Relaxed structures from a DFT study of interstitial F next to interstitial F in InGaZnO4 (P2/m)

They can include metastable forms and reference structures, such as a clean host or a free molecule. Learned potentials proposed many of the starting structures, and made any amorphous part.

A periodic cell (F2Ga24In24O96Zn24), relaxed in HSE06:
170
Lattice="-9.4983 3.2922 -8.6329 -2.0037 -9.8765 8.6329 -7.7547 6.5843 8.6329" pbc="T T T"
O -11.454 4.933 -5.438
O -8.62 3.293 -5.283
In -10.52 -0.041 -4.371
In -7.621 1.636 -4.338
In -10.496 3.317 -4.274
O -6.651 -0.005 -3.317
O -12.388 3.29 -3.276
O -9.536 -1.686 -3.201
O -9.599 1.526 -3.238
F -9.055 3.291 -1.654
Ga -9.411 1.435 -1.377
Zn -12.767 3.349 -1.353
Ga -9.519 -1.748 -1.259
Zn -6.612 -0.113 -1.341
Zn -12.41 -0.022 -1.305
Zn -6.785 3.299 -1.282
Zn -12.412 6.578 -1.317
Ga -15.309 8.23 -1.261
Ga -3.809 1.649 -1.248
O -4.673 -0.016 -1.052
O -10.469 -3.353 -1.044
O -10.416 -0.13 -1.023
O -7.685 -1.704 -0.922
O -13.472 1.617 -0.93
F -11.13 4.293 -0.936
O -13.615 5.047 -0.927
O -7.633 1.452 -0.804
O -10.148 2.122 0.277
O -9.533 -4.988 0.941
O -9.505 -1.752 0.938
O -3.773 -1.665 0.934
O -3.797 1.64 0.935
O -9.506 5.041 0.894
O -15.301 8.232 0.939
O -12.56 -0.014 1.02
O -1.04 -0.003 1.049
O -6.799 3.296 0.985
O -12.691 3.351 1.037
O -15.385 4.965 0.954
O -12.55 6.596 1.04
O -12.546 -3.302 1.05
O -6.767 -3.338 1.066
O -6.701 -0.101 1.115
Ga -13.473 -1.66 1.229
Ga -13.456 1.649 1.25
Ga -7.547 1.575 1.224
Ga -13.553 5.001 1.23
Zn -10.574 -6.602 1.348
Ga -7.699 -4.961 1.267
Zn -10.562 -3.361 1.327
Zn -4.798 -3.29 1.349
Ga -7.672 -1.699 1.265
Ga -1.949 -1.639 1.272
Zn -10.629 -0.217 1.335
O -9.444 1.38 1.286
Zn -10.768 3.634 1.343
Zn -16.355 6.614 1.323
Zn -4.751 -0.029 1.36
O -7.713 -4.952 3.214
O -7.691 -1.663 3.206
O -13.464 -1.632 3.174
O -1.953 -1.624 3.214
O -13.444 1.644 3.184
O -7.627 1.635 3.164
O -7.687 4.942 3.159
O -13.471 4.962 3.185
O -13.461 8.243 3.189
O -10.592 -3.285 3.299
O -4.846 -3.291 3.336
O -10.627 -0.033 3.304
O -4.816 -0.002 3.346
O -16.356 3.272 3.318
O -10.626 3.333 3.257
O -4.846 3.296 3.293
O -16.353 6.577 3.307
O -10.607 6.603 3.282
In -9.621 1.65 4.194
In -9.636 -4.927 4.343
In -12.509 -3.251 4.279
In -6.749 -3.296 4.325
In -3.863 -1.654 4.344
In -15.381 -1.646 4.321
In -9.622 -1.642 4.312
In -12.504 0.017 4.324
In -6.738 -0.007 4.31
In -15.376 1.64 4.32
In -3.872 1.66 4.319
In -12.508 3.307 4.304
In -6.749 3.299 4.286
In -15.382 4.93 4.303
In -9.624 4.957 4.281
In -12.505 6.591 4.294
In -6.771 -6.585 4.354
In -3.888 -4.943 4.35
O -2.906 -6.589 5.336
O -14.404 -3.285 5.321
O -8.645 -3.274 5.319
O -2.894 -3.305 5.341
O -14.398 -0.001 5.323
O -8.654 0.035 5.279
O -14.395 3.286 5.312
O -8.671 3.284 5.25
O -5.808 -8.237 5.44
O -8.676 -6.601 5.353
O -11.571 -4.8 5.411
O -11.54 -1.602 5.419
O -17.3 1.623 5.44
O -11.524 1.679 5.4
O -5.826 1.66 5.425
O -11.547 4.946 5.413
O -5.817 -4.937 5.461
O -5.799 -1.639 5.455
Zn -8.731 3.315 7.234
Zn -2.951 -6.599 7.317
Zn -8.641 -3.182 7.297
Zn -14.444 -0.007 7.313
Zn -8.698 0.049 7.265
Ga -11.541 1.686 7.349
Zn -14.426 3.248 7.301
Zn -8.698 6.588 7.292
Ga -5.821 -4.95 7.401
Ga -11.468 -4.734 7.365
Ga -5.82 -1.645 7.4
Ga -11.527 -1.533 7.356
Ga -17.302 1.604 7.38
Ga -5.913 1.692 7.359
Ga -11.533 4.938 7.361
O -6.738 -6.595 7.589
O -6.699 -3.285 7.597
O -12.436 -3.115 7.606
O -18.23 -0.016 7.581
O -6.734 0.009 7.575
O -12.465 0.071 7.558
O -12.456 3.311 7.562
O -6.785 3.334 7.574
O -3.972 -8.24 7.708
O -3.971 -4.954 7.71
O -15.477 -1.642 7.701
O -9.699 -1.576 7.696
O -15.468 1.632 7.702
O -9.711 1.679 7.699
O -9.706 4.944 7.684
O -9.614 -4.768 7.765
O -5.813 -4.936 9.551
O -11.521 -1.554 9.598
O -5.799 -1.633 9.553
O -11.545 1.669 9.563
O -8.768 -3.215 9.746
O -14.534 -0.005 9.674
O -8.791 0.037 9.691
O -8.819 3.307 9.72
Ga -9.672 -4.882 9.839
Ga -3.96 -8.239 9.882
Zn -6.819 -6.585 9.937
Zn -12.555 -3.193 9.912
Ga -15.461 -1.638 9.866
Ga -9.695 -1.596 9.903
Ga -9.713 1.661 9.878
Zn -6.806 -3.276 9.965
Zn -12.566 0.049 9.989
Zn -6.828 0.002 9.968
O -9.708 -1.627 11.849
O -9.727 1.627 11.832
O -6.841 -3.296 11.949
O -12.629 0.017 11.972
In -8.755 -3.293 12.924
In -11.638 -1.639 12.944
In -8.757 -0.015 12.964
O -10.657 -3.294 13.935
O -7.813 -4.942 14.06

A periodic cell (F2Ga24In24O96Zn24, charge -2), relaxed in HSE06:
170
Lattice="-9.4983 3.2922 -8.6329 -2.0037 -9.8765 8.6329 -7.7547 6.5843 8.6329" pbc="T T T"
O -11.449 4.948 -5.393
O -8.593 3.273 -5.33
In -7.609 1.624 -4.366
In -10.493 -0.019 -4.299
In -10.499 3.257 -4.321
O -6.613 -0.019 -3.344
O -12.389 3.292 -3.264
O -9.522 -1.668 -3.164
O -9.505 1.572 -3.205
Zn -6.635 -0.074 -1.362
Ga -3.759 1.642 -1.404
Zn -6.596 3.15 -1.355
Zn -12.449 0.002 -1.292
Ga -9.47 1.483 -1.277
Zn -12.393 3.387 -1.271
Ga -9.436 4.699 -1.259
Zn -12.553 6.7 -1.276
Ga -15.424 8.258 -1.273
Ga -9.531 -1.717 -1.224
F -11.227 5.224 -1.232
O -10.484 -3.327 -1.065
O -4.675 0.034 -1.085
O -10.448 -0.089 -1.011
O -10.351 3.036 -0.983
O -7.688 -1.68 -0.925
O -7.647 1.54 -0.912
O -13.469 1.659 -0.928
O -13.624 4.962 -0.908
O -9.53 4.993 0.809
O -9.548 -4.944 0.923
O -9.517 -1.711 0.944
O -3.786 -1.614 0.949
O -12.544 -0.011 1.02
O -9.481 1.568 1.017
O -3.785 1.637 1.001
O -12.545 3.308 0.989
O -15.391 4.938 0.963
O -15.375 8.245 0.963
O -12.542 -3.306 1.055
O -6.763 -3.304 1.062
O -6.745 -0.057 1.08
O -1.068 0.021 1.105
O -6.753 3.223 1.127
O -12.701 6.571 1.124
Ga -7.697 -4.94 1.245
Ga -13.456 -1.663 1.236
Ga -13.451 1.658 1.187
Zn -10.517 3.281 1.209
Ga -13.533 4.932 1.181
Zn -10.601 -6.573 1.325
Ga -7.678 -1.676 1.277
Ga -1.966 -1.609 1.279
Zn -10.546 -0.042 1.298
Ga -7.655 1.588 1.262
Zn -16.35 6.598 1.337
Zn -10.58 -3.321 1.356
Zn -4.79 -3.251 1.38
Zn -4.782 0.011 1.382
O -13.459 1.651 3.142
O -7.681 4.953 3.108
O -7.732 -4.905 3.205
O -13.452 -1.658 3.173
O -7.708 -1.656 3.223
O -1.968 -1.65 3.234
O -7.673 1.61 3.209
O -10.593 3.299 3.206
O -13.489 4.893 3.161
O -10.652 6.531 3.175
O -13.477 8.26 3.159
O -10.618 -3.304 3.349
O -10.601 -0.016 3.277
O -4.826 3.297 3.335
O -16.359 6.549 3.323
O -4.867 -3.249 3.369
O -4.847 0.007 3.373
O -16.326 3.27 3.356
In -12.517 0.029 4.24
In -9.622 1.66 4.227
In -12.49 3.313 4.238
In -6.757 3.304 4.249
In -9.633 4.964 4.192
In -12.502 6.587 4.192
In -6.751 -6.582 4.284
In -9.625 -4.959 4.345
In -3.883 -4.927 4.324
In -15.365 -1.637 4.327
In -9.637 -1.642 4.321
In -15.361 1.631 4.35
In -15.358 4.919 4.319
In -12.501 -3.316 4.373
In -6.771 -3.291 4.375
In -3.88 -1.636 4.39
In -6.759 -0.002 4.361
In -3.874 1.656 4.379
O -2.926 -6.633 5.245
O -8.669 3.333 5.237
O -5.775 -8.245 5.324
O -8.634 -6.624 5.305
O -14.404 -3.253 5.344
O -14.372 -0.005 5.342
O -8.69 0.02 5.317
O -14.362 3.273 5.325
O -11.515 -5.086 5.408
O -8.68 -3.273 5.377
O -2.893 -3.3 5.36
O -11.598 -1.551 5.376
O -11.524 1.708 5.351
O -5.846 1.676 5.436
O -11.538 4.956 5.37
O -5.822 -4.928 5.463
O -5.821 -1.639 5.476
O -17.26 1.618 5.478
F -11.043 -3.342 7.082
Zn -8.739 6.641 7.149
Zn -2.962 -6.603 7.228
Zn -8.725 3.374 7.223
Ga -11.611 -1.477 7.274
Zn -8.722 0.093 7.314
Ga -11.5 1.805 7.286
Zn -14.422 3.254 7.308
Ga -11.534 4.996 7.308
Ga -5.82 -4.929 7.399
Zn -8.835 -3.269 7.376
Ga -5.83 -1.638 7.418
Zn -14.357 -0.082 7.382
Ga -17.29 1.62 7.407
Ga -5.906 1.661 7.378
O -6.654 -6.628 7.567
O -6.744 -3.288 7.597
O -18.307 0.027 7.571
O -6.765 0.001 7.56
O -12.388 0.261 7.605
O -6.796 3.316 7.579
O -12.444 3.386 7.56
O -3.973 -8.226 7.694
O -3.963 -4.961 7.695
O -15.648 -1.551 7.71
O -15.448 1.63 7.722
O -9.7 1.76 7.676
O -9.712 5.008 7.659
O -9.567 -5.153 7.756
O -9.798 -1.427 7.841
O -13.081 -2.11 8.104
O -5.803 -4.946 9.542
O -5.812 -1.631 9.547
O -8.803 -3.267 9.577
O -14.561 0.011 9.687
O -8.762 0.108 9.717
O -11.514 1.736 9.652
O -8.819 3.353 9.716
Ga -9.683 -4.967 9.795
Zn -12.627 -3.162 9.752
Ga -15.512 -1.63 9.818
Ga -3.971 -8.224 9.914
Zn -6.83 -3.292 9.932
Ga -9.654 -1.565 9.866
Zn -12.547 0.044 9.85
Ga -9.702 1.71 9.933
Zn -6.792 -6.609 9.974
Zn -6.827 0.002 10.012
O -11.452 -1.547 10.172
O -9.468 -1.632 11.831
O -6.818 -3.303 11.927
O -12.665 0.124 11.912
O -9.683 1.661 11.878
In -11.586 -1.625 12.556
In -8.732 -3.293 12.932
In -8.726 -0.006 13.003
O -10.69 -3.241 13.809
O -7.856 -4.934 14.046

A periodic cell (F2Ga24In24O96Zn24), relaxed in DD-r2SCAN (24.7% exact exchange):
170
Lattice="-9.4467 3.2725 -8.5453 -1.9887 -9.8174 8.5453 -7.7065 6.545 8.5453" pbc="T T T"
O -11.391 4.903 -5.383
O -8.573 3.274 -5.234
In -10.463 -0.041 -4.333
In -7.58 1.626 -4.298
In -10.437 3.298 -4.227
O -6.616 -0.004 -3.28
O -9.484 -1.673 -3.165
O -9.547 1.518 -3.205
O -12.316 3.269 -3.233
F -9.009 3.272 -1.621
Ga -9.366 1.429 -1.361
Zn -6.575 -0.112 -1.318
Zn -12.337 -0.024 -1.284
Zn -12.688 3.325 -1.32
Zn -6.752 3.278 -1.265
Zn -12.334 6.532 -1.292
Ga -9.466 -1.739 -1.239
Ga -3.792 1.641 -1.228
Ga -15.222 8.179 -1.239
O -10.41 -3.333 -1.028
O -10.356 -0.131 -1.004
O -4.648 -0.013 -1.035
O -7.642 -1.694 -0.912
O -13.395 1.601 -0.922
F -11.069 4.278 -0.922
O -13.539 5.017 -0.917
O -7.599 1.442 -0.795
O -10.117 2.105 0.273
O -9.477 -4.958 0.932
O -9.448 -1.741 0.931
O -3.752 -1.652 0.923
O -3.775 1.632 0.928
O -15.298 4.934 0.945
O -9.445 5.007 0.884
O -15.209 8.181 0.931
O -12.475 -3.281 1.039
O -12.489 -0.015 1.01
O -1.035 0 1.034
O -12.623 3.329 1.02
O -6.762 3.276 0.975
O -12.474 6.553 1.029
O -6.728 -3.319 1.051
O -6.664 -0.098 1.1
Ga -7.653 -4.932 1.247
Ga -13.395 -1.65 1.215
Ga -7.626 -1.688 1.246
Ga -13.375 1.636 1.234
Ga -7.506 1.567 1.209
Ga -13.475 4.971 1.214
Zn -10.515 -6.562 1.325
Zn -10.504 -3.34 1.305
Zn -4.772 -3.269 1.327
Ga -1.937 -1.627 1.251
Zn -10.568 -0.21 1.308
Zn -4.726 -0.025 1.34
O -9.393 1.385 1.283
Zn -10.711 3.621 1.325
Zn -16.264 6.575 1.298
O -13.387 -1.622 3.143
O -7.581 1.624 3.132
O -7.641 4.911 3.127
O -7.667 -4.924 3.178
O -7.644 -1.653 3.171
O -1.942 -1.612 3.178
O -13.365 1.635 3.153
O -10.566 3.314 3.223
O -13.392 4.931 3.151
O -10.544 6.561 3.245
O -13.38 8.192 3.153
O -10.53 -3.266 3.262
O -4.816 -3.271 3.299
O -10.567 -0.035 3.266
O -4.786 -0.002 3.311
O -16.26 3.252 3.283
O -4.818 3.275 3.261
O -16.258 6.537 3.268
In -9.565 1.639 4.148
In -12.436 -3.232 4.237
In -6.71 3.278 4.247
In -9.567 4.927 4.241
In -6.731 -6.547 4.31
In -9.579 -4.898 4.299
In -3.864 -4.915 4.306
In -6.707 -3.277 4.279
In -15.291 -1.637 4.283
In -9.565 -1.633 4.268
In -3.838 -1.644 4.303
In -12.43 0.017 4.283
In -6.698 -0.008 4.269
In -15.286 1.63 4.28
In -3.848 1.649 4.282
In -12.435 3.287 4.266
In -15.293 4.9 4.261
In -12.431 6.551 4.252
O -8.604 0.034 5.23
O -8.621 3.262 5.202
O -8.627 -6.564 5.301
O -2.888 -6.551 5.285
O -14.317 -3.267 5.274
O -8.593 -3.255 5.267
O -2.873 -3.287 5.29
O -14.313 -0.001 5.276
O -14.312 3.267 5.266
O -5.773 -8.188 5.388
O -5.783 -4.909 5.407
O -11.502 -4.773 5.362
O -11.471 -1.594 5.37
O -5.764 -1.632 5.403
O -17.199 1.613 5.39
O -5.793 1.648 5.377
O -11.455 1.668 5.351
O -11.479 4.918 5.365
Zn -8.584 -3.161 7.23
Zn -8.642 0.049 7.201
Zn -14.338 3.227 7.239
Zn -8.678 3.295 7.171
Zn -8.644 6.551 7.229
Zn -2.931 -6.559 7.251
Ga -5.789 -4.923 7.332
Ga -11.397 -4.708 7.297
Ga -5.784 -1.638 7.332
Ga -11.457 -1.524 7.291
Zn -14.356 -0.011 7.25
Ga -17.202 1.594 7.314
Ga -11.473 1.676 7.284
Ga -5.879 1.679 7.296
Ga -11.467 4.911 7.297
O -6.702 -6.557 7.513
O -6.656 -3.268 7.525
O -12.358 -3.097 7.537
O -18.122 -0.018 7.512
O -6.69 0.004 7.503
O -12.39 0.07 7.487
O -12.381 3.292 7.49
O -6.744 3.313 7.505
O -3.95 -8.189 7.631
O -3.949 -4.925 7.63
O -15.384 -1.637 7.624
O -9.639 -1.568 7.621
O -15.377 1.621 7.625
O -9.652 1.668 7.624
O -9.649 4.916 7.609
O -9.552 -4.739 7.681
O -5.776 -4.91 9.457
O -5.759 -1.625 9.46
O -11.448 -1.543 9.502
O -11.474 1.66 9.465
O -8.712 -3.197 9.645
O -14.446 -0.007 9.572
O -8.735 0.036 9.589
O -8.767 3.288 9.619
Ga -9.607 -4.853 9.737
Ga -3.933 -8.188 9.779
Zn -6.781 -6.546 9.833
Zn -12.477 -3.174 9.803
Ga -15.364 -1.631 9.76
Ga -9.631 -1.587 9.796
Ga -9.651 1.65 9.771
Zn -6.762 -3.259 9.858
Zn -12.492 0.05 9.878
Zn -6.786 -0.002 9.861
O -9.647 -1.618 11.726
O -9.667 1.614 11.707
O -6.796 -3.278 11.827
O -12.553 0.016 11.846
In -8.699 -3.273 12.795
In -11.566 -1.63 12.811
In -8.702 -0.015 12.834
O -10.59 -3.274 13.8
O -7.764 -4.913 13.925

A periodic cell (F2Ga24In24O96Zn24, charge -2), relaxed in DD-r2SCAN (24.7% exact exchange):
170
Lattice="-9.4467 3.2725 -8.5453 -1.9887 -9.8174 8.5453 -7.7065 6.545 8.5453" pbc="T T T"
O -8.551 3.257 -5.273
O -11.39 4.922 -5.34
In -10.439 -0.017 -4.254
In -7.572 1.616 -4.317
In -10.445 3.24 -4.276
O -6.582 -0.015 -3.297
O -9.457 1.566 -3.166
O -12.321 3.275 -3.225
O -9.475 -1.655 -3.122
Ga -3.743 1.637 -1.368
Zn -6.602 -0.074 -1.329
Zn -12.38 0.007 -1.269
Ga -9.424 1.477 -1.253
Zn -6.562 3.131 -1.327
Zn -12.493 6.654 -1.25
Ga -9.484 -1.706 -1.2
Zn -12.321 3.371 -1.248
Ga -9.39 4.676 -1.237
F -11.168 5.2 -1.186
Ga -15.344 8.207 -1.245
O -4.655 0.039 -1.061
O -10.428 -3.308 -1.045
O -10.395 -0.086 -0.992
O -10.298 3.023 -0.969
O -7.652 -1.671 -0.91
O -7.612 1.534 -0.897
O -13.396 1.654 -0.917
O -13.552 4.927 -0.899
O -9.477 4.965 0.812
O -9.493 -4.914 0.919
O -9.467 -1.699 0.941
O -3.767 -1.6 0.937
O -12.474 -3.28 1.043
O -12.477 -0.007 1.016
O -9.431 1.56 1.011
O -3.767 1.633 0.987
O -12.475 3.288 0.987
O -15.304 4.905 0.96
O -15.29 8.196 0.965
O -6.729 -3.286 1.05
O -6.711 -0.056 1.067
O -1.066 0.025 1.095
O -6.72 3.208 1.116
O -12.634 6.529 1.113
Ga -7.653 -4.913 1.232
Ga -13.381 -1.649 1.226
Ga -7.614 1.58 1.246
Ga -13.375 1.65 1.181
Zn -10.462 3.264 1.199
Ga -13.457 4.899 1.177
Zn -10.546 -6.531 1.308
Zn -10.525 -3.301 1.338
Ga -7.637 -1.666 1.259
Ga -1.955 -1.597 1.259
Zn -10.493 -0.04 1.282
Zn -16.26 6.556 1.321
Zn -4.769 -3.228 1.359
Zn -4.761 0.017 1.36
O -13.378 -1.647 3.147
O -13.385 1.644 3.119
O -13.415 4.865 3.137
O -7.64 4.926 3.084
O -10.597 6.492 3.146
O -13.4 8.21 3.132
O -7.69 -4.875 3.175
O -7.666 -1.646 3.189
O -1.961 -1.639 3.199
O -10.544 -0.013 3.246
O -7.632 1.602 3.176
O -10.536 3.281 3.18
O -10.561 -3.284 3.315
O -4.842 -3.227 3.332
O -4.822 0.01 3.337
O -16.234 3.25 3.328
O -4.801 3.28 3.302
O -16.266 6.509 3.292
In -6.714 -6.541 4.246
In -12.446 0.032 4.208
In -9.569 1.652 4.19
In -12.42 3.295 4.208
In -6.721 3.284 4.21
In -9.581 4.936 4.158
In -12.433 6.549 4.161
In -9.573 -4.927 4.306
In -3.863 -4.896 4.282
In -12.431 -3.294 4.337
In -6.735 -3.27 4.333
In -15.28 -1.627 4.295
In -9.585 -1.631 4.279
In -3.86 -1.625 4.348
In -6.722 -0.002 4.318
In -15.274 1.621 4.318
In -3.855 1.647 4.34
In -15.273 4.89 4.286
O -2.914 -6.594 5.2
O -8.621 3.314 5.196
O -5.74 -8.193 5.282
O -8.587 -6.583 5.259
O -8.635 -3.251 5.329
O -2.879 -3.279 5.311
O -14.324 -3.236 5.301
O -11.53 -1.543 5.329
O -14.289 -0.007 5.302
O -8.641 0.022 5.269
O -11.457 1.7 5.312
O -14.282 3.255 5.286
O -11.474 4.929 5.332
O -11.457 -5.048 5.363
O -5.79 -4.897 5.413
O -5.789 -1.628 5.425
O -17.164 1.609 5.433
O -5.818 1.666 5.388
F -10.991 -3.318 7.04
Zn -8.689 6.605 7.094
Zn -2.945 -6.559 7.169
Ga -11.542 -1.466 7.212
Ga -11.432 1.798 7.234
Zn -8.673 3.357 7.167
Ga -5.791 -4.895 7.333
Zn -8.789 -3.245 7.309
Zn -14.264 -0.098 7.324
Zn -8.668 0.094 7.25
Ga -17.191 1.609 7.347
Ga -5.876 1.648 7.315
Zn -14.338 3.229 7.254
Ga -11.472 4.969 7.257
Ga -5.797 -1.628 7.351
O -6.618 -6.581 7.5
O -6.709 -3.265 7.524
O -18.204 0.027 7.506
O -6.725 -0.002 7.493
O -12.309 0.26 7.538
O -6.757 3.294 7.516
O -12.374 3.367 7.498
O -3.95 -8.172 7.628
O -3.945 -4.925 7.619
O -15.565 -1.546 7.638
O -15.358 1.612 7.648
O -9.64 1.749 7.61
O -9.656 4.981 7.593
O -9.516 -5.118 7.676
O -9.739 -1.418 7.763
O -13.021 -2.083 8.019
O -5.769 -4.911 9.453
O -8.753 -3.248 9.486
O -5.775 -1.623 9.459
O -14.476 0.008 9.594
O -8.709 0.106 9.622
O -11.445 1.729 9.556
O -8.766 3.335 9.619
Ga -9.626 -4.934 9.699
Zn -12.56 -3.144 9.652
Ga -15.421 -1.621 9.722
Zn -12.474 0.043 9.748
Ga -3.946 -8.17 9.808
Zn -6.794 -3.27 9.834
Ga -9.595 -1.557 9.77
Ga -9.642 1.7 9.827
Zn -6.755 -6.563 9.868
Zn -6.788 -0.003 9.911
O -11.384 -1.541 10.063
O -9.412 -1.622 11.715
O -6.778 -3.283 11.814
O -12.591 0.125 11.789
O -9.626 1.65 11.757
In -11.521 -1.614 12.435
In -8.682 -3.273 12.81
In -8.675 -0.004 12.878
O -10.63 -3.218 13.68
O -7.812 -4.906 13.915

A periodic cell (F2Ga24In24O96Zn24), relaxed in r2SCAN:
170
Lattice="-9.5138 3.2959 -8.5977 -2.0024 -9.8877 8.5977 -7.7605 6.5918 8.5977" pbc="T T T"
O -11.472 4.938 -5.418
O -8.634 3.297 -5.271
In -10.538 -0.043 -4.362
In -7.635 1.637 -4.321
In -10.511 3.322 -4.249
O -6.662 -0.004 -3.293
O -9.551 -1.685 -3.181
O -9.617 1.527 -3.222
O -12.405 3.292 -3.246
F -9.062 3.297 -1.636
Ga -9.436 1.439 -1.364
Zn -6.622 -0.115 -1.322
Zn -12.422 -0.026 -1.288
Zn -12.786 3.348 -1.326
Zn -6.798 3.301 -1.269
Zn -12.423 6.582 -1.299
Ga -9.533 -1.753 -1.242
Ga -3.819 1.652 -1.231
Ga -15.332 8.239 -1.242
O -10.489 -3.358 -1.03
O -10.433 -0.133 -1.001
O -4.686 -0.013 -1.036
O -7.692 -1.708 -0.914
O -13.486 1.611 -0.924
F -11.149 4.304 -0.935
O -13.632 5.056 -0.923
O -7.652 1.449 -0.801
O -10.201 2.129 0.273
O -9.547 -4.995 0.935
O -9.514 -1.758 0.933
O -3.781 -1.665 0.926
O -3.804 1.643 0.93
O -15.41 4.97 0.946
O -9.513 5.045 0.882
O -15.319 8.24 0.933
O -12.558 -3.306 1.041
O -12.571 -0.016 1.008
O -1.036 -0.002 1.035
O -6.806 3.298 0.971
O -12.707 3.355 1.019
O -12.558 6.6 1.029
O -6.768 -3.344 1.054
O -6.704 -0.101 1.103
Ga -13.488 -1.662 1.218
Ga -13.466 1.648 1.238
Ga -7.558 1.576 1.212
Ga -13.57 5.008 1.219
Zn -10.59 -6.61 1.332
Ga -7.706 -4.968 1.251
Zn -10.578 -3.366 1.311
Zn -4.804 -3.294 1.333
Ga -7.676 -1.702 1.25
Ga -1.95 -1.639 1.255
Zn -10.64 -0.218 1.311
Zn -4.757 -0.026 1.347
O -9.462 1.392 1.307
Zn -10.788 3.656 1.331
Zn -16.378 6.624 1.304
O -7.633 1.634 3.147
O -7.696 4.945 3.142
O -7.722 -4.959 3.194
O -7.699 -1.664 3.188
O -13.482 -1.631 3.158
O -1.956 -1.622 3.195
O -13.458 1.646 3.169
O -10.642 3.342 3.236
O -13.488 4.967 3.168
O -13.476 8.251 3.17
O -10.603 -3.29 3.275
O -4.848 -3.295 3.313
O -10.643 -0.038 3.279
O -4.819 -0.003 3.325
O -16.375 3.275 3.297
O -4.852 3.298 3.273
O -16.371 6.584 3.282
O -10.618 6.609 3.257
In -9.634 1.651 4.166
In -6.779 -6.594 4.337
In -9.646 -4.933 4.326
In -3.891 -4.95 4.335
In -12.524 -3.254 4.26
In -6.755 -3.301 4.304
In -3.865 -1.656 4.33
In -15.399 -1.649 4.307
In -9.632 -1.645 4.295
In -12.518 0.017 4.311
In -6.745 -0.009 4.296
In -15.393 1.641 4.305
In -3.876 1.66 4.31
In -12.523 3.311 4.293
In -6.757 3.301 4.275
In -15.401 4.935 4.289
In -9.635 4.962 4.268
In -12.519 6.599 4.278
O -8.683 3.284 5.238
O -8.687 -6.611 5.342
O -2.909 -6.598 5.326
O -14.418 -3.289 5.312
O -8.653 -3.278 5.306
O -2.892 -3.31 5.331
O -14.415 -0.001 5.315
O -8.666 0.036 5.267
O -14.413 3.289 5.305
O -5.813 -8.247 5.424
O -5.824 -4.943 5.444
O -11.584 -4.804 5.396
O -11.552 -1.607 5.407
O -5.804 -1.645 5.44
O -17.319 1.624 5.426
O -11.532 1.68 5.386
O -5.834 1.66 5.413
O -11.559 4.954 5.401
Zn -8.704 0.05 7.246
Zn -8.74 3.318 7.215
Zn -2.952 -6.607 7.3
Ga -11.477 -4.739 7.344
Zn -8.644 -3.18 7.277
Ga -11.54 -1.534 7.342
Zn -14.458 -0.01 7.297
Ga -11.554 1.688 7.332
Ga -5.922 1.692 7.346
Zn -14.439 3.249 7.286
Ga -11.548 4.945 7.346
Zn -8.706 6.596 7.276
Ga -5.83 -4.959 7.381
Ga -5.825 -1.649 7.38
Ga -17.325 1.604 7.363
O -12.483 0.072 7.536
O -12.473 3.315 7.541
O -6.753 -6.604 7.565
O -6.707 -3.291 7.578
O -12.453 -3.119 7.588
O -18.256 -0.018 7.562
O -6.744 0.004 7.555
O -6.798 3.338 7.555
O -3.974 -8.249 7.68
O -3.973 -4.96 7.679
O -9.614 -4.771 7.728
O -15.491 -1.647 7.673
O -9.704 -1.578 7.671
O -15.483 1.633 7.676
O -9.716 1.68 7.674
O -9.713 4.949 7.659
O -5.819 -4.945 9.513
O -5.801 -1.635 9.516
O -11.557 1.672 9.519
O -11.531 -1.553 9.555
O -14.541 -0.007 9.625
O -8.791 0.036 9.644
O -8.768 -3.218 9.703
O -8.823 3.31 9.677
Ga -3.96 -8.248 9.836
Ga -9.672 -4.886 9.794
Ga -15.471 -1.642 9.817
Ga -9.718 1.661 9.827
Zn -6.829 -6.594 9.89
Zn -6.808 -3.281 9.915
Zn -12.565 -3.195 9.861
Ga -9.698 -1.597 9.853
Zn -6.833 -0.002 9.918
Zn -12.579 0.051 9.938
O -9.716 -1.629 11.796
O -9.737 1.624 11.777
O -6.843 -3.301 11.892
O -12.641 0.016 11.913
In -8.76 -3.296 12.872
In -11.648 -1.641 12.891
In -8.762 -0.016 12.914
O -10.665 -3.297 13.891
O -7.819 -4.948 14.012
